Relaxed surfaces of Hf26N35 (C2/m)

Miller indices refer to the conventional cell with roughly a = 17.4 Å, b = 3.2 Å, c = 30.5 Å, beta = 107.6°. A slab's termination, or an adsorbate's site, needn't be the most stable one. Unless it was free, the lattice is the bulk crystal's, which may come from another functional.

A (001) slab (Hf26N35, net moment 0.1 μB), relaxed in r2SCAN:
61
Lattice="3.2066 0 0 -1.6033 8.6816 0 0 0 43.0907" pbc="T T F"
N 0 2.049 7.548
Hf 1.603 3.214 8.077
N 0 4.924 8.3
Hf 1.603 6.25 8.822
N 0 7.852 9.061
Hf 0 0.808 9.174
N 1.603 2.11 9.808
N 1.603 6.11 10.828
Hf 0 7.438 11.395
N 0 0.329 11.531
Hf 1.603 1.861 11.927
N 0 3.337 12.375
Hf 1.603 4.964 12.604
N 0 6.254 13.127
N 1.603 1.563 14.084
Hf 0 2.823 14.659
N 1.603 4.471 14.825
Hf 0 5.957 15.302
N 1.603 7.439 15.7
Hf 1.603 0.403 15.863
N 0 1.676 16.392
N 0 5.682 17.432
Hf 1.603 6.972 17.984
N 0 8.607 18.108
Hf 0 1.414 18.593
N 1.603 2.952 18.983
Hf 0 4.522 19.22
N 1.603 5.831 19.729
N 0 1.205 20.644
Hf 1.603 2.316 21.254
N 0 4.053 21.545
Hf 1.603 5.789 21.836
N 0 6.901 22.447
N 1.603 2.274 23.361
Hf 0 3.583 23.87
N 1.603 5.153 24.107
Hf 0 6.692 24.498
N 1.603 8.18 24.983
Hf 1.603 1.133 25.107
N 0 2.423 25.659
N 0 6.43 26.699
Hf 1.603 7.702 27.227
N 1.603 0.666 27.391
Hf 0 2.149 27.788
N 1.603 3.634 28.266
Hf 0 5.282 28.432
N 1.603 6.542 29.007
N 0 1.851 29.963
Hf 1.603 3.141 30.487
N 0 4.768 30.716
Hf 1.603 6.244 31.164
N 0 7.776 31.56
Hf 0 0.667 31.696
N 1.603 1.995 32.262
N 1.603 5.995 33.282
Hf 0 7.297 33.917
N 0 0.253 34.03
Hf 1.603 1.856 34.269
N 0 3.181 34.791
Hf 1.603 4.892 35.014
N 0 6.056 35.542
